Relaxed structures: In0.6875Ga0.3125As/In0.5625Al0.4375As0.25P0.75 on InP(001)

Each layer is strained to the substrate's lattice, and an alloy is one quasirandom cell.

A superlattice of the two layers (Al11As30Ga6In31P18), relaxed in r2SCAN:
96
Lattice="8.3226 0 0 0 8.3226 0 0 0 34.8276" pbc="T T T"
In 0.024 4.166 0.66
In 4.142 4.171 0.688
In 0.023 8.311 0.737
Ga 4.143 8.308 0.673
As 6.119 0.015 2.146
As 6.25 4.14 2.194
As 2.209 8.305 2.201
As 2.076 4.17 2.251
In 6.201 6.242 3.713
In 2.125 2.075 3.786
In 6.198 2.076 3.775
In 2.125 6.242 3.808
As 8.318 2.068 5.299
As 8.289 6.254 5.261
As 4.166 2.183 5.426
As 4.202 6.141 5.387
In 8.292 4.18 6.848
Ga 4.184 4.183 6.869
In 4.186 8.306 6.852
In 8.288 8.304 6.851
As 2.18 4.261 8.291
As 6.135 4.161 8.388
As 2.076 8.227 8.361
As 6.237 0.004 8.457
In 2.108 2.094 9.774
Ga 6.197 2.087 9.787
Ga 2.116 6.237 9.766
Ga 6.207 6.239 9.78
As 0.002 6.207 11.08
As 8.216 2.117 11.162
As 4.16 6.326 11.193
As 4.251 1.996 11.276
In 4.183 4.182 12.713
In 8.293 4.185 12.739
Ga 4.183 8.305 12.686
In 8.299 8.304 12.651
As 2.168 0.012 14.106
As 6.151 8.299 14.161
As 2.092 4.15 14.252
As 6.222 4.179 14.316
In 2.111 6.283 15.735
In 2.115 2.039 15.779
In 6.204 2.035 15.79
In 6.204 6.286 15.828
As 0.001 2.076 17.314
As 0.028 6.252 17.297
As 4.157 1.983 17.418
As 4.122 6.343 17.396
Al 4.136 8.313 18.837
In 0.019 4.175 18.886
In 4.144 4.175 18.87
In 0.031 8.315 18.872
P 6.226 4.25 20.327
As 6.127 8.227 20.264
As 2.203 0.01 20.358
P 2.1 4.154 20.391
Al 2.128 6.193 21.647
Al 2.128 2.131 21.682
In 6.181 2.102 21.712
Al 6.188 6.205 21.663
P 0.007 6.229 22.785
P 0.119 2.094 22.936
P 4.145 6.216 23.006
P 4.024 2.102 23.14
In 0.042 4.213 24.348
In 0.088 8.272 24.291
Al 4.079 8.285 24.311
Al 4.125 4.197 24.368
P 6.138 4.176 25.644
As 6.153 8.32 25.624
P 2.195 4.284 25.767
P 2.184 8.201 25.755
In 2.107 2.083 27.103
In 6.23 2.123 27.137
Al 2.13 6.242 27.134
In 6.195 6.214 27.165
P 0.122 6.204 28.426
P 0.016 2.123 28.551
P 4.037 6.312 28.578
As 4.157 2.01 28.716
In 0.051 8.285 29.897
In 0.059 4.208 30.038
Al 4.122 8.232 29.981
In 4.12 4.247 30.092
As 6.171 8.177 31.321
P 6.254 4.284 31.478
As 2.163 8.305 31.461
P 2.086 4.17 31.622
Al 2.108 2.076 32.814
In 6.215 2.063 32.754
Al 2.096 6.238 32.837
Al 6.232 6.236 32.82
P 0 6.264 34.03
P 0.095 2.052 34.072
P 4.164 6.332 34.107
P 4.068 1.982 34.169
